Relaxed point defects in NaLi2Ge3SeS5 (P-1)

Each is one defect in a periodic cell, named by the atoms that it adds and removes. Nearby atoms may have rearranged, and its site needn't be the most stable one. Unless it was free, the lattice is the bulk crystal's, which may come from another functional.

S in place of one Li atom (Ge18Li11Na6S31Se6, charge -2, atomic moments summing to 0.7 μB), loosely relaxed in r2SCAN:
72
Lattice="-0.5751 -5.5707 -10.0083 -9.9842 -8.0156 0.0146 -10.2679 8.2792 0.0029" pbc="T T T"
Na -10.966 2.56 -9.995
Na -7.489 -5.535 -9.896
Ge -3.846 -3.19 -9.175
S -16.407 -7.429 -9.08
Ge -17.265 -3.564 -9.081
Se -8.409 -2.869 -9.08
Se -15.102 -2.808 -9.111
Ge -10.602 -3.54 -8.965
S -13.361 0.88 -8.952
S -9.67 -7.233 -8.813
S -11.732 -10.333 -8.304
Ge -17.559 -5.754 -8.073
Ge -4.088 -5.478 -8.107
Li -15.677 -0.31 -8.057
Ge -10.953 -5.67 -7.912
Li -9.053 -0.679 -7.858
S -6.121 -6.113 -7.55
S -9.632 1.756 -7.623
S -13.031 -6.066 -7.523
S -18.501 -2.433 -7.534
S -11.776 -2.264 -7.484
S -5.134 -2.416 -7.365
Li -14.041 -3.774 -6.812
Li -7.278 -3.779 -6.682
Li -0.664 -3.555 -6.369
S -16.419 -5.256 -6.143
S -2.918 -5.165 -6.121
S -9.846 -5.149 -5.971
S -14.692 -1.098 -5.716
Ge -17.734 -3.455 -5.649
Ge -11.192 -3.371 -5.551
S -8.054 -1.285 -5.622
Ge -4.311 -3.455 -5.543
S -11.084 -9.273 -5.093
Na -5.156 -6.724 -5.06
Na -12.145 -6.682 -4.905
Na -8.792 1.339 -4.944
S -12.981 -3.954 -4.457
Ge -16.353 -1.796 -4.53
Ge -9.774 -1.817 -4.41
S -9.448 3.99 -4.426
S -5.98 -4.095 -4.295
Ge -2.954 -1.936 -4.244
S -17.735 -0.048 -3.991
S -4.457 -0.247 -3.918
S -11.125 -0.089 -3.836
Li -19.782 -1.762 -3.416
Li -13.371 -1.479 -3.372
Li -6.776 -1.697 -3.262
S -15.703 -2.853 -2.601
S -9.024 -2.922 -2.611
S -14.531 1.021 -2.5
S -7.979 0.761 -2.357
S -2.568 -3.089 -2.296
Li -4.815 -4.685 -2.059
Li -12.467 -4.601 -2.12
Ge -16.572 0.452 -2.068
S -11.593 -6.874 -1.99
Ge -3.64 0.39 -1.881
Ge -10.014 0.135 -1.8
Li -8.648 3.103 -1.75
S -7.52 -6.221 -1.075
Ge -16.93 -1.711 -1.061
S -4.977 1.932 -1.06
S -11.073 2.064 -0.976
Se -9.16 5.669 -1.019
Se -12.613 -2.369 -0.941
Ge -3.76 -1.801 -0.857
Ge -10.295 -2.202 -0.756
Se -5.91 -2.598 -0.731
Se -9.907 -4.608 -0.058
Na -13.387 0.242 -0.034

S in place of one Ge atom (Ge17Li12Na6S31Se6, charge +2), relaxed in r2SCAN:
72
Lattice="-0.5751 -5.5707 -10.0083 -9.9842 -8.0156 0.0146 -10.2679 8.2792 0.0029" pbc="T T T"
Na -7.293 -5.322 -9.988
Na -14.115 -5.485 -9.934
Se -11.398 -10.916 -9.059
Ge -3.568 -3.651 -9.141
Se -15.054 -2.862 -9.104
S -13.199 0.517 -9.091
S -9.71 -7.392 -8.966
Ge -17.263 -3.486 -9.011
Ge -10.568 -3.513 -9.001
Se -8.37 -2.836 -9.021
S -16.548 -7.387 -8.918
Li -12.373 -8.556 -8.338
Ge -3.725 -5.903 -8.179
Ge -10.859 -5.694 -7.989
Ge -17.637 -5.641 -7.969
Li -9.1 -0.521 -7.983
Li -15.712 -0.756 -7.853
S -4.867 -2.567 -7.612
S -9.748 1.937 -7.58
S -12.906 -6.259 -7.534
S -5.882 -6.001 -7.501
S -11.791 -2.347 -7.473
S -18.408 -2.229 -7.495
Li -10.844 4.199 -6.718
Li -14.186 -3.66 -6.599
Li -7.886 -3.386 -6.524
Ge -4.953 -4.281 -6.171
S -2.927 -5.39 -6.116
S -9.76 -5.162 -6.038
S -16.531 -5.149 -6.033
Ge -17.861 -3.349 -5.566
S -14.747 -1.254 -5.563
Ge -11.162 -3.409 -5.547
S -8.076 -1.159 -5.543
S -11.543 -9.477 -5.425
Na -12.065 -6.64 -4.98
Na -8.905 1.47 -4.972
Na -15.446 1.306 -4.888
S -3.158 -1.997 -4.453
S -6.089 -4.097 -4.394
Ge -16.47 -1.811 -4.352
Ge -9.799 -1.787 -4.373
S -9.652 4.16 -4.437
S -12.851 -4.042 -4.347
S -4.323 -0.275 -3.887
S -17.813 -0.016 -3.89
S -11.165 -0.034 -3.857
Li -13.433 -1.587 -3.282
Li -6.85 -1.477 -3.253
Li -20.119 -1.538 -3.219
S -2.451 -3.021 -2.647
S -11.056 -7.241 -2.477
S -9.096 -2.874 -2.473
S -15.861 -2.879 -2.422
S -14.626 0.952 -2.358
S -7.942 0.979 -2.407
Li -11.682 -4.669 -2.104
Ge -3.106 0.294 -1.987
Li -8.608 3.433 -2.031
Ge -16.703 0.486 -1.946
Ge -10.01 0.484 -1.948
Li -5.015 -4.929 -1.782
S -4.214 2.022 -1.061
S -7.518 -6.027 -1.005
Ge -3.58 -1.873 -0.994
S -11.114 2.205 -0.972
Se -12.463 -2.45 -0.878
Ge -17.067 -1.675 -0.911
Ge -10.283 -1.698 -0.927
Se -9.287 5.697 -0.858
Se -5.771 -2.446 -0.787
Na -9.743 -7.865 -0.09

S in place of one Ge atom (Ge17Li12Na6S31Se6, charge +4), loosely relaxed in r2SCAN:
72
Lattice="-0.5751 -5.5707 -10.0083 -9.9842 -8.0156 0.0146 -10.2679 8.2792 0.0029" pbc="T T T"
Na -10.514 -13.467 -9.987
Na -14.079 -5.398 -9.982
Se -8.648 -2.221 -9.283
Ge -3.693 -3.688 -9.056
Ge -10.753 -3.418 -9.07
Se -15.108 -2.792 -9.098
S -13.145 0.732 -9.11
Se -11.533 -10.926 -9.001
S -16.313 -7.372 -8.951
S -9.598 -7.273 -9.04
Ge -17.276 -3.535 -9.027
Li -12.533 -8.509 -8.424
Ge -4.031 -5.885 -8.076
Ge -17.553 -5.713 -7.999
Ge -10.736 -5.634 -8.02
Li -15.954 -0.59 -7.872
S -6.092 -6.307 -7.57
S -12.789 -6.154 -7.599
S -9.669 1.826 -7.642
S -5.004 -2.533 -7.509
S -18.49 -2.311 -7.542
S -11.806 -2.253 -7.445
Li -9.591 -0.631 -7.429
Li -10.792 4.114 -6.783
Li -14.208 -3.569 -6.607
S -2.945 -5.353 -6.068
S -16.49 -5.177 -6.051
S -9.671 -5.064 -6.091
Li -7.494 -3.646 -6.134
Ge -4.494 -3.781 -5.752
S -11.531 -9.48 -5.566
Ge -17.825 -3.366 -5.641
S -8.054 -1.277 -5.559
S -14.738 -1.176 -5.588
Ge -11.154 -3.388 -5.533
Na -11.985 -6.627 -5.021
Na -15.577 1.414 -4.954
Na -8.811 1.426 -4.983
S -12.842 -4.06 -4.371
S -3.048 -1.96 -4.432
Ge -16.435 -1.821 -4.423
S -9.585 4.162 -4.443
Ge -9.782 -1.802 -4.335
S -5.938 -4.076 -4.24
S -4.285 -0.284 -3.968
S -17.908 -0.137 -3.876
S -11.112 0.002 -3.912
Li -9.92 -9.712 -3.632
Li -13.401 -1.587 -3.36
Li -6.804 -1.563 -3.247
S -2.319 -2.949 -2.674
Li -8.043 3.474 -2.57
S -11.054 -7.262 -2.474
S -15.8 -2.962 -2.507
S -9.077 -2.857 -2.444
S -14.763 0.875 -2.374
S -7.933 1.028 -2.348
Li -11.653 -4.645 -2.083
Ge -3.121 0.312 -1.994
Ge -16.83 0.428 -1.958
Ge -10.025 0.549 -1.974
Li -15.241 3.27 -1.694
S -7.647 -6.154 -0.968
Ge -3.569 -1.847 -0.994
S -4.267 2.014 -1.036
S -11.295 2.184 -1.006
Se -5.727 -2.526 -0.93
Se -12.445 -2.402 -0.917
Ge -16.849 -1.78 -0.891
Ge -10.275 -1.635 -0.95
Se -8.974 5.045 -0.686
Na -6.706 0.071 -0.007

S in place of one Ge atom (Ge17Li12Na6S31Se6, charge -2), relaxed in r2SCAN:
72
Lattice="-0.5751 -5.5707 -10.0083 -9.9842 -8.0156 0.0146 -10.2679 8.2792 0.0029" pbc="T T T"
Se -11.461 -11.06 -9.386
Ge -3.669 -3.591 -9.05
S -9.8 -7.516 -8.971
S -16.474 -7.349 -9.01
Ge -10.509 -3.661 -8.96
Ge -17.275 -3.475 -9.025
Se -8.335 -2.937 -9.027
Se -15.094 -2.793 -9.046
S -13.334 0.847 -8.883
Li -12.564 -8.689 -8.219
Li -15.706 -0.302 -8.157
Ge -10.921 -5.828 -7.959
Ge -17.602 -5.641 -8.005
Li -9.016 -0.634 -7.964
Ge -4.033 -5.672 -7.918
S -13.031 -6.205 -7.643
S -9.677 1.834 -7.623
S -11.726 -2.44 -7.468
S -18.517 -2.308 -7.533
S -6.126 -6.052 -7.444
S -4.646 -2.26 -7.447
Li -0.566 -3.746 -6.919
Li -14.191 -3.564 -6.623
Li -6.997 -3.586 -6.593
S -11.165 -9.369 -6.316
S -2.759 -5.203 -6.079
S -9.866 -5.386 -5.995
S -16.536 -5.109 -6.037
Ge -17.905 -3.321 -5.574
S -8.031 -1.316 -5.579
S -14.788 -1.117 -5.603
Ge -11.136 -3.553 -5.543
Ge -3.882 -3.29 -5.525
Na -12.476 -6.963 -5.06
Na -8.842 1.368 -5.011
Na -5.172 -6.616 -4.93
S -2.32 -1.89 -4.724
S -9.664 4.061 -4.461
S -12.904 -4.072 -4.406
Ge -9.729 -1.948 -4.388
Ge -16.515 -1.688 -4.425
S -5.606 -3.8 -4.313
S -11.121 -0.181 -3.901
S -17.824 0.106 -3.918
S -4.877 0.359 -3.748
Li -13.431 -1.709 -3.399
Li -6.415 -1.52 -3.348
Li -10.827 5.956 -3.018
S -11.321 -7.368 -2.574
S -9.082 -2.992 -2.464
S -15.858 -2.802 -2.523
S -7.988 0.931 -2.423
S -14.664 1.07 -2.376
Ge -3.452 0.244 -2.129
Li -8.704 3.331 -2.074
Li -11.952 -4.956 -1.963
Ge -16.731 0.559 -1.978
Li -4.585 -4.636 -1.904
Ge -10.009 0.356 -1.949
S -12.703 4.798 -1.859
S -7.629 -6.087 -0.956
Ge -10.313 -1.822 -0.955
Ge -17.056 -1.636 -0.98
Se -12.524 -2.46 -0.929
Ge -3.607 -1.906 -0.945
S -11.112 2.043 -0.919
S -4.337 2.051 -0.893
Se -9.236 5.6 -0.88
Se -5.848 -2.494 -0.726
Na -0.14 -0.141 -0.12
Na -6.58 0.217 -0.062
Na -13.48 0.214 -0.042

S in place of one Ge atom (Ge17Li12Na6S31Se6, charge -4), loosely relaxed in r2SCAN:
72
Lattice="-0.5751 -5.5707 -10.0083 -9.9842 -8.0156 0.0146 -10.2679 8.2792 0.0029" pbc="T T T"
Na -0.824 -5.729 -9.981
Na -14.059 -5.536 -9.931
Se -11.608 -11.071 -9.084
S -9.656 -7.415 -9.142
Ge -17.207 -3.435 -9.061
S -16.498 -7.377 -9.007
Ge -10.559 -3.665 -8.995
Se -8.379 -2.974 -9.032
Se -14.974 -2.902 -9.02
Ge -3.88 -3.61 -8.89
S -13.353 0.785 -8.855
Li -15.78 -0.403 -8.081
Ge -10.852 -5.859 -7.974
Ge -17.599 -5.594 -8.047
Li -8.845 -0.589 -8.041
Ge -4.129 -5.753 -7.828
S -8.223 -10.474 -7.666
Li -11.678 -8.871 -7.677
S -9.651 1.804 -7.65
S -12.851 -6.579 -7.632
S -6.238 -6.23 -7.464
S -11.782 -2.438 -7.523
S -5.047 -2.399 -7.455
Li -6.986 -3.772 -6.573
Li -1.053 -3.84 -6.528
Li -14.368 -3.439 -6.514
S -16.585 -4.964 -6.067
S -2.974 -5.381 -5.959
S -9.839 -5.302 -6.01
S -9.906 -8.806 -5.888
Ge -18.072 -3.183 -5.661
S -8.026 -1.257 -5.661
Ge -11.157 -3.501 -5.596
S -14.901 -1.111 -5.611
S -11.781 -9.77 -5.483
Ge -4.063 -3.168 -5.222
Na -8.751 1.41 -5.062
Na -12.341 -7.05 -4.973
Na -5.256 -6.62 -4.904
S -12.927 -4.063 -4.484
Ge -9.732 -1.864 -4.488
S -9.735 4.025 -4.52
Ge -16.653 -1.638 -4.428
S -5.979 -4.024 -4.256
S -11.107 -0.072 -4.005
S -4.779 0.007 -3.783
S -17.825 0.199 -3.838
Li -13.475 -1.584 -3.424
Li -0.767 -1.915 -3.343
Li -6.471 -1.793 -3.281
S -8.977 -2.861 -2.573
S -15.933 -2.783 -2.561
S -11.353 -7.38 -2.43
S -14.541 0.975 -2.359
S -7.994 1.061 -2.444
Li -8.707 3.461 -2.214
Li -4.71 -4.603 -2.131
S -12.766 4.895 -2.131
Ge -3.494 0.162 -2.048
Ge -10.02 0.445 -2.038
Ge -16.637 0.585 -1.965
Li -12.043 -5.037 -1.739
Se -12.444 -2.468 -1.092
Ge -10.267 -1.748 -1.076
S -7.48 -5.991 -1.028
Ge -17.084 -1.598 -0.977
Se -9.272 5.664 -0.961
Ge -3.598 -1.977 -0.903
S -4.387 1.993 -0.887
S -11.172 2.052 -0.943
Se -5.825 -2.598 -0.673
Na -6.683 0.111 -0.033

S in place of one Ge atom (Ge17Li12Na6S31Se6, charge +1, atomic moments summing to 0.7 μB), relaxed in r2SCAN:
72
Lattice="-0.5751 -5.5707 -10.0083 -9.9842 -8.0156 0.0146 -10.2679 8.2792 0.0029" pbc="T T T"
Na -14.144 -5.516 -9.932
Se -11.372 -10.942 -9.232
Ge -3.544 -3.675 -9.249
Se -15.039 -2.904 -9.078
Ge -17.271 -3.453 -9.015
S -9.763 -7.443 -8.895
S -16.526 -7.329 -8.928
Ge -10.534 -3.547 -8.928
Se -8.341 -2.879 -8.9
S -13.204 0.542 -8.906
Li -12.432 -8.623 -8.243
Ge -3.729 -5.842 -8.143
Ge -17.643 -5.6 -7.966
Li -15.588 -0.684 -7.974
Li -9.092 -0.495 -8.022
Ge -10.892 -5.722 -7.939
S -4.835 -2.461 -7.816
S -9.75 1.962 -7.596
S -12.961 -6.225 -7.526
S -5.888 -5.857 -7.494
S -18.418 -2.197 -7.504
S -11.8 -2.384 -7.428
Li -0.622 -3.916 -6.77
Li -14.185 -3.67 -6.601
Li -7.941 -3.431 -6.378
Ge -4.958 -4.077 -6.248
S -2.94 -5.192 -6.113
S -9.809 -5.207 -5.966
S -16.568 -5.105 -6.009
S -11.596 -9.374 -5.749
Ge -17.886 -3.289 -5.559
S -14.747 -1.211 -5.598
Ge -11.186 -3.431 -5.49
S -8.148 -1.136 -5.524
Na -12.119 -6.667 -4.972
Na -8.973 1.493 -4.97
Na -15.396 1.413 -4.917
S -3.212 -1.925 -4.75
S -6.132 -3.962 -4.481
S -9.701 4.197 -4.465
Ge -16.47 -1.738 -4.374
S -12.889 -4.054 -4.307
Ge -9.834 -1.788 -4.321
S -4.311 -0.319 -3.991
S -17.769 0.073 -3.904
S -11.192 -0.039 -3.783
Li -6.796 -1.611 -3.296
Li -13.48 -1.563 -3.246
Li -10.516 6.276 -3.125
S -11.01 -7.478 -2.574
S -15.821 -2.812 -2.457
S -9.076 -2.869 -2.44
S -14.587 0.967 -2.37
S -7.958 1.007 -2.405
S -12.685 4.825 -2.221
Li -8.773 3.419 -2.08
Li -11.825 -4.774 -2.047
Ge -3.06 0.062 -2.044
Ge -16.68 0.544 -1.961
Ge -9.993 0.456 -1.885
Li -14.731 3.412 -1.738
S -4.12 1.907 -1.203
S -7.531 -6.021 -0.994
Se -12.472 -2.458 -0.862
Ge -3.489 -2.069 -0.93
Ge -10.284 -1.731 -0.879
Ge -17.039 -1.633 -0.935
S -11.064 2.187 -0.904
Se -9.232 5.657 -0.835
Se -5.74 -2.438 -0.655
Na -6.587 0.326 -0.051
Na -19.977 0.38 -0.144

S in place of one Ge atom (Ge17Li12Na6S31Se6, charge -1, atomic moments summing to 0.7 μB), relaxed in r2SCAN:
72
Lattice="-0.5751 -5.5707 -10.0083 -9.9842 -8.0156 0.0146 -10.2679 8.2792 0.0029" pbc="T T T"
Se -11.495 -11.068 -9.364
Ge -3.699 -3.647 -9.102
S -9.764 -7.51 -8.977
S -16.49 -7.311 -8.97
Ge -10.498 -3.649 -8.971
Ge -17.298 -3.441 -8.997
Se -8.317 -2.945 -9.015
Se -15.105 -2.797 -9.01
S -13.3 0.8 -8.844
Li -12.629 -8.692 -8.337
Li -15.716 -0.337 -8.085
Ge -10.9 -5.821 -7.974
Ge -17.622 -5.604 -7.974
Li -9.032 -0.605 -7.992
Ge -4.055 -5.718 -7.937
S -12.996 -6.252 -7.625
S -4.748 -2.294 -7.554
S -9.707 1.881 -7.595
S -6.136 -6.113 -7.457
S -11.733 -2.435 -7.487
S -18.555 -2.282 -7.498
Li -0.545 -3.963 -6.939
Li -7.143 -3.619 -6.614
Li -14.227 -3.533 -6.587
S -11.299 -9.372 -6.282
S -2.809 -5.16 -6.087
S -9.844 -5.357 -6.005
S -16.564 -5.08 -6.001
Ge -11.121 -3.518 -5.561
Ge -4.042 -3.304 -5.618
S -8.017 -1.277 -5.597
S -14.794 -1.113 -5.586
Ge -17.927 -3.287 -5.539
Na -12.36 -6.762 -5.015
Na -8.85 1.399 -4.995
Na -5.192 -6.639 -4.926
S -2.49 -1.824 -4.767
S -12.874 -4.035 -4.39
S -5.709 -3.838 -4.361
Ge -9.71 -1.916 -4.408
Ge -16.518 -1.669 -4.393
S -9.705 4.118 -4.434
S -11.09 -0.15 -3.899
S -17.828 0.126 -3.893
S -4.66 0.045 -3.848
Li -13.427 -1.652 -3.388
Li -6.492 -1.591 -3.312
Li -10.75 6.055 -2.979
S -11.239 -7.427 -2.578
S -9.051 -2.973 -2.487
S -15.848 -2.774 -2.493
S -7.928 0.95 -2.426
S -14.661 1.081 -2.362
Ge -3.346 0.163 -2.079
Li -11.895 -4.93 -1.99
Ge -9.957 0.371 -1.961
Ge -16.732 0.585 -1.955
Li -8.709 3.343 -2.041
Li -14.834 3.625 -1.921
S -12.67 4.799 -1.946
Ge -10.271 -1.807 -0.966
Ge -17.054 -1.608 -0.952
S -4.316 1.991 -0.999
S -7.636 -6.059 -0.934
Se -12.488 -2.442 -0.946
Ge -3.55 -1.968 -0.904
S -11.062 2.064 -0.945
Se -9.223 5.604 -0.836
Se -5.797 -2.515 -0.739
Na -10.332 8.165 -0.113
Na -13.492 0.207 -0.01
Na -6.63 0.153 -0.018

S in place of one Ge atom (Ge17Li12Na6S31Se6, charge -3, atomic moments summing to 0.6 μB), relaxed in r2SCAN:
72
Lattice="-0.5751 -5.5707 -10.0083 -9.9842 -8.0156 0.0146 -10.2679 8.2792 0.0029" pbc="T T T"
Na -0.776 -5.656 -9.96
Na -14.066 -5.501 -9.967
S -9.655 -7.403 -9.144
Ge -17.216 -3.486 -9.059
Se -11.616 -11.02 -8.995
S -16.506 -7.383 -9.018
Ge -10.536 -3.649 -9.016
Se -8.351 -2.968 -9.044
Se -15.005 -2.889 -9.026
Ge -3.87 -3.63 -8.905
S -13.322 0.775 -8.864
Li -15.789 -0.407 -8.106
Ge -10.849 -5.836 -8.002
Ge -17.611 -5.637 -8.031
Li -8.895 -0.622 -7.997
Ge -4.115 -5.779 -7.86
Li -11.937 -8.791 -7.695
S -12.877 -6.472 -7.627
S -18.483 -2.269 -7.644
S -9.668 1.796 -7.629
S -6.217 -6.256 -7.481
S -11.75 -2.422 -7.534
S -5.036 -2.425 -7.442
Li -7.047 -3.788 -6.607
Li -0.978 -3.834 -6.521
Li -14.325 -3.454 -6.538
S -16.577 -5.038 -6.053
S -10.107 -8.906 -6.027
S -9.819 -5.298 -6.035
S -2.953 -5.349 -5.985
Ge -11.132 -3.486 -5.606
Ge -18.016 -3.258 -5.648
S -7.995 -1.258 -5.647
S -14.877 -1.131 -5.607
S -11.92 -9.536 -5.277
Ge -4.055 -3.229 -5.325
Na -8.794 1.402 -5.047
Na -12.401 -6.783 -4.926
Na -5.247 -6.657 -4.928
S -12.905 -4.015 -4.476
Ge -9.705 -1.868 -4.481
S -9.747 4.065 -4.517
Ge -16.622 -1.677 -4.43
S -5.923 -4.021 -4.295
S -11.091 -0.087 -4.002
S -17.84 0.151 -3.875
S -4.694 -0.03 -3.819
Li -13.462 -1.594 -3.417
Li -6.442 -1.777 -3.314
Li -0.701 -1.992 -3.21
S -8.989 -2.882 -2.565
S -15.94 -2.81 -2.547
S -7.971 1.053 -2.455
S -11.307 -7.322 -2.405
S -14.595 0.984 -2.371
Li -4.672 -4.606 -2.144
Ge -3.436 0.155 -2.057
Li -8.76 3.43 -2.143
S -12.74 4.861 -2.117
Ge -9.996 0.438 -2.042
Ge -16.683 0.56 -1.977
Li -12.027 -5 -1.714
Se -12.449 -2.455 -1.058
Ge -10.265 -1.75 -1.073
S -7.535 -6.038 -0.995
Ge -17.107 -1.621 -0.983
S -11.135 2.073 -0.971
Ge -3.569 -1.987 -0.915
S -4.362 1.978 -0.901
Se -9.303 5.667 -0.935
Se -5.802 -2.593 -0.716
Na -6.674 0.097 -0.054

S in place of one Se atom (Ge18Li12Na6S31Se5, charge +2), loosely relaxed in r2SCAN:
72
Lattice="-0.5751 -5.5707 -10.0083 -9.9842 -8.0156 0.0146 -10.2679 8.2792 0.0029" pbc="T T T"
Na -10.554 -13.514 -9.993
Na -7.4 -5.385 -9.935
Se -15.367 -2.118 -9.276
S -11.704 -11.083 -9.106
Ge -3.77 -3.759 -9.065
Ge -17.457 -3.343 -9.054
Se -8.418 -2.815 -9.098
S -9.647 -7.419 -9.007
S -16.368 -7.209 -9.01
Ge -10.585 -3.565 -9.007
S -13.033 0.724 -9.04
Li -12.289 -8.746 -8.175
Ge -4.048 -5.944 -8.055
Li -9.177 -0.488 -8.076
Ge -10.828 -5.748 -8.002
Ge -17.476 -5.552 -7.989
S -6.112 -6.474 -7.678
S -12.898 -6.256 -7.582
S -5.006 -2.522 -7.621
S -9.57 2.034 -7.62
S -11.843 -2.456 -7.45
S -18.51 -2.17 -7.429
Li -16.292 -0.615 -7.383
Li -0.702 -3.706 -6.736
Li -7.535 -3.531 -6.669
Li -14.033 -3.751 -6.272
S -2.985 -5.358 -6.11
S -9.693 -5.234 -6.072
S -16.403 -4.997 -6.073
Ge -4.346 -3.557 -5.714
S -8.089 -1.18 -5.73
S -11.212 -9.372 -5.645
Ge -11.07 -3.491 -5.545
Ge -17.871 -3.315 -5.506
S -14.753 -1.264 -5.533
Na -12.002 -6.746 -5.009
Na -8.835 1.443 -5.01
Na -15.53 1.479 -5
S -6.057 -4.051 -4.47
Ge -2.941 -1.994 -4.52
Ge -9.721 -1.817 -4.432
S -9.601 4.067 -4.386
S -12.722 -4.12 -4.271
Ge -16.473 -1.757 -4.297
S -4.4 -0.306 -3.941
S -11.11 -0.081 -3.906
S -17.821 0.053 -3.906
Li -6.761 -1.558 -3.741
Li -20.139 -1.547 -3.351
Li -13.286 -1.782 -3.342
Li -4.525 -4.704 -2.613
S -2.301 -3.142 -2.597
S -8.91 -2.815 -2.532
S -11.229 -7.329 -2.402
S -15.827 -2.801 -2.387
S -7.907 0.97 -2.431
S -14.7 1.156 -2.325
Ge -3.319 0.242 -2.026
Ge -9.972 0.46 -1.985
Ge -16.767 0.623 -1.953
Li -8.431 3.442 -1.977
Li -11.726 -4.876 -1.84
S -7.767 -6.024 -0.972
Ge -3.335 -1.966 -0.963
Ge -10.192 -1.73 -0.983
S -4.404 1.919 -1.007
S -11.168 2.103 -0.964
Se -12.355 -2.499 -0.898
Ge -17.042 -1.556 -0.923
Se -9.231 5.742 -0.882
Se -5.431 -3.178 -0.727
Na -13.396 0.086 -0.074

S in place of one Se atom (Ge18Li12Na6S31Se5, charge -2), relaxed in r2SCAN:
72
Lattice="-0.5751 -5.5707 -10.0083 -9.9842 -8.0156 0.0146 -10.2679 8.2792 0.0029" pbc="T T T"
Na -14.033 -5.384 -9.981
Na -0.793 -5.49 -9.901
Ge -4.263 -2.982 -9.26
S -11.905 -10.997 -9.137
S -9.624 -7.432 -9.08
Se -8.303 -2.87 -9.13
S -16.423 -7.356 -8.984
Ge -10.484 -3.601 -9.047
Ge -17.315 -3.488 -8.975
Se -15.135 -2.768 -9.007
S -13.361 1.034 -8.983
Li -5.362 -8.415 -8.278
Ge -4.303 -5.347 -8.203
Ge -10.794 -5.797 -8.042
Ge -17.592 -5.682 -7.983
Li -8.951 -0.66 -7.896
Li -12.472 -9.031 -7.724
S -12.835 -6.376 -7.627
S -11.684 -2.381 -7.552
S -9.65 1.763 -7.57
S -6.272 -6.152 -7.545
S -18.64 -2.399 -7.484
Li -0.954 -3.669 -6.936
S -4.969 -2.262 -6.923
Li -7.172 -3.706 -6.631
Li -14.216 -3.542 -6.57
S -3.016 -5.303 -6.254
S -9.7 -5.247 -6.108
S -16.495 -5.134 -6.043
S -11.106 -9.511 -5.596
Ge -11.091 -3.491 -5.625
S -14.757 -1.211 -5.557
Ge -17.93 -3.393 -5.543
S -7.963 -1.35 -5.55
Ge -4.272 -3.653 -5.372
Na -15.451 1.45 -5.067
Na -11.949 -6.79 -5.048
Na -8.782 1.359 -4.984
S -12.817 -4.116 -4.498
Ge -9.712 -1.915 -4.406
Ge -16.503 -1.774 -4.404
Ge -2.766 -2.163 -4.33
S -9.581 3.99 -4.311
S -5.99 -4.289 -4.181
S -4.189 -0.421 -4.116
S -11.084 -0.131 -3.952
S -17.808 0.039 -3.902
Li -6.444 -1.862 -3.477
Li -13.373 -1.797 -3.416
Li -9.887 -9.586 -3.219
S -11.001 -7.262 -2.505
S -9.056 -2.959 -2.488
S -15.862 -2.842 -2.474
S -14.619 1.031 -2.387
S -7.934 0.966 -2.417
S -12.387 5.29 -2.302
Ge -3.169 0.379 -2.23
Ge -9.976 0.4 -2.006
Ge -16.679 0.539 -1.966
Li -8.535 3.417 -2.023
Li -5.082 -4.843 -1.881
S -4.291 2.148 -1.8
Li -11.834 -4.967 -1.66
S -7.55 -6.035 -0.973
Se -12.478 -2.419 -0.987
Ge -10.283 -1.777 -0.99
Ge -3.459 -1.683 -1.013
S -11.111 2.088 -0.983
Se -5.645 -2.44 -0.936
Ge -17.023 -1.627 -0.937
Se -9.232 5.755 -0.902
Na -6.747 0.091 -0.042

S in place of one Se atom (Ge18Li12Na6S31Se5, charge -1, atomic moments summing to 0.6 μB), relaxed in r2SCAN:
72
Lattice="-0.5751 -5.5707 -10.0083 -9.9842 -8.0156 0.0146 -10.2679 8.2792 0.0029" pbc="T T T"
Na -14.05 -5.403 -9.993
Na -0.678 -5.527 -9.932
S -11.725 -11.022 -9.094
S -9.633 -7.433 -9.072
Ge -10.509 -3.598 -9.054
Ge -3.949 -3.361 -9.126
Se -8.321 -2.891 -9.117
S -16.451 -7.351 -8.999
Ge -17.318 -3.486 -8.995
Se -15.127 -2.801 -9.025
S -13.296 0.828 -8.982
Li -15.67 -0.317 -8.22
Ge -4.153 -5.618 -8.107
Ge -10.811 -5.789 -8.042
Ge -17.609 -5.674 -7.993
Li -8.994 -0.649 -7.922
Li -12.374 -8.895 -7.846
S -12.849 -6.364 -7.617
S -6.184 -6.231 -7.571
S -9.669 1.786 -7.577
S -11.706 -2.386 -7.549
S -18.595 -2.348 -7.497
S -4.959 -2.273 -7.194
Li -0.801 -3.676 -6.799
Li -7.284 -3.684 -6.669
Li -14.233 -3.519 -6.568
S -2.98 -5.279 -6.146
S -9.706 -5.242 -6.109
S -16.498 -5.129 -6.058
S -11.177 -9.427 -5.607
Ge -11.095 -3.483 -5.624
Ge -17.906 -3.373 -5.566
S -7.982 -1.31 -5.585
S -14.755 -1.185 -5.559
Ge -4.32 -3.559 -5.48
Na -11.971 -6.738 -5.019
Na -8.792 1.384 -4.998
Na -15.483 1.479 -5.024
S -12.822 -4.087 -4.476
Ge -2.869 -2.031 -4.377
Ge -9.716 -1.893 -4.423
Ge -16.499 -1.762 -4.411
S -9.602 4.034 -4.375
S -6.043 -4.191 -4.312
S -4.258 -0.273 -4.022
S -11.086 -0.113 -3.954
S -17.833 0.033 -3.913
Li -13.368 -1.762 -3.409
Li -6.574 -1.794 -3.428
Li -9.903 -9.616 -3.253
S -11.042 -7.237 -2.46
S -9.044 -2.945 -2.505
S -15.87 -2.838 -2.481
S -2.205 -2.99 -2.41
S -7.922 0.963 -2.43
S -14.658 1.057 -2.394
Ge -3.173 0.369 -2.105
Li -8.545 3.426 -2.066
Li -5.125 -4.836 -1.956
Ge -9.972 0.417 -2.016
Ge -16.713 0.538 -1.974
Li -11.755 -4.887 -1.684
S -4.258 2.137 -1.402
S -7.579 -6.034 -0.981
Se -12.456 -2.439 -0.963
Ge -10.266 -1.76 -0.998
Ge -3.483 -1.76 -0.993
S -11.113 2.102 -1.002
Se -5.673 -2.473 -0.927
Ge -17.048 -1.633 -0.949
Se -9.254 5.728 -0.917
Na -6.782 0.059 -0.012
